Relaxed point defects in Al2TiO5 (P-1)

Each is one defect in a periodic cell, named by the atoms that it adds and removes. Nearby atoms may have rearranged, and its site needn't be the most stable one. Unless it was free, the lattice is the bulk crystal's, which may come from another functional.

One interstitial He atom (Al20HeO50Ti10), relaxed in r2SCAN with the lattice free:
81
Lattice="-7.2758 4.9004 0.0025 -0.0946 7.3542 -6.3291 -2.5871 7.3655 -19.0014" pbc="T T T"
O -9.209 18.194 -24.253
O -5.869 15.014 -22.49
Al -7.496 15.942 -22.181
O -9.128 16.861 -21.854
O -8.273 14.523 -21.226
Al -2.642 10.372 -20.77
O -4.112 11.637 -20.59
Ti -7.453 13.101 -20.474
Ti -2.632 13.107 -20.466
O -5.788 13.751 -20.001
O -6.653 11.322 -19.351
O -9.103 16.223 -19.349
Al -2.589 7.415 -19
Al -5.042 12.271 -19.021
O -8.251 13.227 -18.683
O -3.436 13.221 -18.688
O -4.295 10.794 -18.039
Ti -2.624 11.436 -17.565
Ti -7.435 11.445 -17.547
O -3.527 8.019 -17.45
O -5.97 12.919 -17.448
Al -4.984 9.279 -17.269
Al -7.438 14.179 -17.267
O -6.627 10.01 -16.802
O -1.817 10.002 -16.826
O -8.214 12.587 -16.148
Al -2.578 8.595 -15.852
O -4.208 9.525 -15.543
O -6.658 14.438 -15.544
O -3.351 7.176 -14.898
O -5.802 12.076 -14.896
Al -5 7.913 -14.438
Al -7.449 12.809 -14.429
O -6.462 9.177 -14.255
O -1.635 9.184 -14.254
Ti -4.98 10.653 -14.139
O -8.143 11.296 -13.673
O -3.313 11.301 -13.665
O -4.18 8.87 -13.023
Al -7.397 9.817 -12.692
Al -2.571 9.809 -12.679
O -5.785 10.763 -12.352
O -6.652 8.339 -11.705
O -1.829 8.322 -11.703
Ti -4.985 8.983 -11.234
O -8.332 10.463 -11.137
O -3.505 10.451 -11.114
Al -2.523 6.815 -10.938
Al -4.967 11.719 -10.932
O -4.163 7.565 -10.478
O -6.612 12.455 -10.477
O -3.321 5.219 -9.845
O -5.758 10.11 -9.825
Al -4.939 6.146 -9.523
Al -7.391 11.03 -9.536
O -1.738 7.058 -9.211
O -8.213 9.557 -8.677
O -3.323 9.617 -8.56
Al -2.537 5.457 -8.132
Al -4.967 10.352 -8.106
O -3.99 6.718 -7.926
O -6.445 11.623 -7.912
Ti -7.346 8.194 -7.827
Ti -2.51 8.19 -7.801
O -5.644 8.812 -7.363
He -7.379 9.998 -6.865
O -6.533 6.407 -6.692
O -1.716 6.435 -6.697
Al -4.926 7.36 -6.358
O -0.866 3.355 -5.991
O -3.314 8.307 -6.013
O -4.178 5.88 -5.371
Ti -7.347 6.524 -4.908
Ti -2.516 6.527 -4.901
O -5.854 8.002 -4.781
Al -7.317 9.251 -4.558
O -1.694 5.099 -4.15
O -0.833 2.754 -3.49
Al -2.465 3.681 -3.188
O -4.093 4.608 -2.878
O -0.751 1.495 -0.999
